Relaxed crystal structures

Mg2TiCl6 (P-31m), relaxed in r2SCAN+U+rVV10:
{"group": "P-31m", "cell": {"a": 6.35, "c": 5.797}, "sites": [["Ti", "1a", 0, 0, 0], ["Mg", "2c", "1/3", "2/3", 0], ["Cl", "6k", 0.3406, 0, 0.2359]]}

TiV2Cl6 (P-31m), relaxed in r2SCAN+U+rVV10:
{"group": "P-31m", "cell": {"a": 6.294, "c": 5.789}, "sites": [["Ti", "1a", 0, 0, 0], ["V", "2c", "1/3", "2/3", 0], ["Cl", "6k", 0.3413, 0, 0.2395]]}

AlTiCl6 (P-31m), relaxed in r2SCAN+U+rVV10:
{"group": "P-31m", "cell": {"a": 6.138, "c": 5.936}, "sites": [["Ti", "1a", 0, 0, 0], ["Al", "1b", 0, 0, 0.5], ["Cl", "6k", 0.3025, 0, 0.2619]]}

Zr2TiCl6 (P63/m), relaxed in r2SCAN+U+rVV10:
{"group": "P6_3/m", "cell": {"a": 5.86, "c": 12.803}, "sites": [["Ti", "2c", "1/3", "2/3", 0.25], ["Zr", "2d", "2/3", "1/3", 0.25], ["Zr", "2a", 0, 0, 0.25], ["Cl", "12i", 0.3332, 0.3391, 0.1192]]}

MgTiCl6 (P-31m), relaxed in r2SCAN+U+rVV10:
{"group": "P-31m", "cell": {"a": 6.133, "c": 6.108}, "sites": [["Ti", "1a", 0, 0, 0], ["Mg", "1b", 0, 0, 0.5], ["Cl", "6k", 0.3063, 0, 0.2328]]}

Mg2TiCl6 (Pnnm), relaxed in r2SCAN+U+rVV10:
{"group": "Pnnm", "cell": {"a": 5.741, "b": 6.049, "c": 11.248}, "sites": [["Ti", "2a", 0, 0, 0], ["Mg", "4e", 0, 0, 0.3325], ["Cl", "4g", 0.2735, 0.3346, 0], ["Cl", "8h", 0.2682, 0.3303, 0.3297]]}

BeTiCl4 (Cmcm), relaxed in r2SCAN+U+rVV10:
{"group": "Cmcm", "cell": {"a": 6.859, "b": 9.781, "c": 7.529}, "sites": [["Ti", "4a", 0, 0, 0], ["Be", "4c", 0, 0.3552, 0.25], ["Cl", "8f", 0, 0.256, 0.0214], ["Cl", "8g", 0.2426, 0.488, 0.25]]}

CaTiCl6 (R-3), relaxed in r2SCAN+rVV10:
{"group": "R-3", "cell": {"a": 6.252, "c": 17.344}, "sites": [["Ti", "3a", 0, 0, 0], ["Ca", "3b", 0, 0, 0.5], ["Cl", "18f", 0.3172, 0.2974, 0.0774]]}

MgTiCl6 (P-31m), relaxed in r2SCAN+rVV10:
{"group": "P-31m", "cell": {"a": 6.129, "c": 6.086}, "sites": [["Ti", "1a", 0, 0, 0], ["Mg", "1b", 0, 0, 0.5], ["Cl", "6k", 0.3065, 0, 0.2323]]}

CaTiCl6 (R-3), relaxed in r2SCAN+U+rVV10:
{"group": "R-3", "cell": {"a": 6.256, "c": 17.378}, "sites": [["Ti", "3a", 0, 0, 0], ["Ca", "3b", 0, 0, 0.5], ["Cl", "18f", 0.3175, 0.298, 0.0774]]}
